Relaxed surfaces of CuFe2O4 (Imma)

Miller indices refer to the conventional cell with roughly a = 5.8 Å, b = 5.8 Å, c = 8.7 Å. A slab's termination, or an adsorbate's site, needn't be the most stable one. Unless it was free, the lattice is the bulk crystal's, which may come from another functional.

A (013) slab (12 Cu, 24 Fe and 48 O atoms, net moment 12 μB), relaxed in r2SCAN with the first 27 atoms held:
84
Lattice="10.1044 0 0 -3.2955 11.0606 0 0 0 22.0044" pbc="T T F"
O 6.711 2.907 6.388
O 4.474 8.622 6.355
O 4.926 5.627 6.513
O 3.207 11.057 6.482
O -1.076 8.731 6.642
Cu 2.762 9.224 6.632
O 0.402 3.161 6.697
O 1.37 0.429 6.836
O -0.296 5.918 6.83
Fe 8.66 2.746 6.936
Cu 4.921 10.434 7.027
Cu 6.487 4.817 7.054
Fe 7.305 8.246 7.055
Fe 5.764 1.529 7.217
O 3.886 1.16 7.26
Fe 2.017 2.155 7.286
Fe 1.224 4.843 7.321
O 2.189 6.72 7.288
Fe 4.128 6.991 7.284
Fe 0.398 7.589 7.266
Fe -0.376 10.491 7.288
O 2.848 3.844 7.7
O 1.256 9.398 7.701
O 8.654 1.102 7.802
O 7.03 6.636 7.82
O 6.393 9.594 7.933
O 8.046 4.129 8.043
Cu 0.424 0.193 8.56
Cu -1.207 5.714 8.618
O 1.35 1.821 9.148
O 6.351 1.859 9.089
O -0.272 7.345 9.12
O -0.944 10.231 9.132
O 0.662 4.689 9.188
O 4.716 7.402 9.159
Fe 3.789 4.15 9.27
O 5.565 4.665 9.28
O 3.901 10.175 9.329
Fe 2.131 9.679 9.383
Fe 8.012 0.899 9.73
Cu 2.949 0.899 9.751
Fe 7.19 3.649 9.751
Cu 1.329 6.399 9.75
Fe 6.369 6.399 9.772
Fe 5.541 9.18 9.752
Fe -1.152 8.679 10.119
O 8.816 2.633 10.221
Fe 0.487 3.146 10.23
O 7.183 8.183 10.17
O 3.615 2.608 10.314
O 6.368 10.957 10.344
O 8.029 5.439 10.413
O 2.926 5.474 10.353
O 1.927 8.126 10.371
O 1.253 11.013 10.383
Cu 5.482 1.585 10.885
Cu 3.851 7.105 10.942
O 6.333 3.171 11.458
O 4.69 8.767 11.57
O 7.345 0.662 11.678
O 5.725 6.195 11.7
O 1.427 3.451 11.802
O -0.273 8.958 11.799
Fe 0.147 0.306 12.219
O 2.087 0.576 12.215
Fe 3.053 2.454 12.182
Fe 2.256 5.141 12.214
O 0.389 6.136 12.245
Fe 1.357 7.868 12.214
Fe 0.582 10.768 12.238
Fe -1.488 5.768 12.287
Cu 7.89 2.48 12.449
Fe 3.779 10.115 12.449
Cu 6.163 7.925 12.476
Fe 5.719 4.552 12.567
O 4.572 1.379 12.672
O 2.904 6.867 12.664
O 3.872 4.136 12.805
Cu -1.778 9.133 12.871
O 2.056 9.626 12.862
O 9.446 1.665 12.994
O 7.877 7.3 13.02
O 7.67 4.39 13.116
O 6.613 9.734 13.146
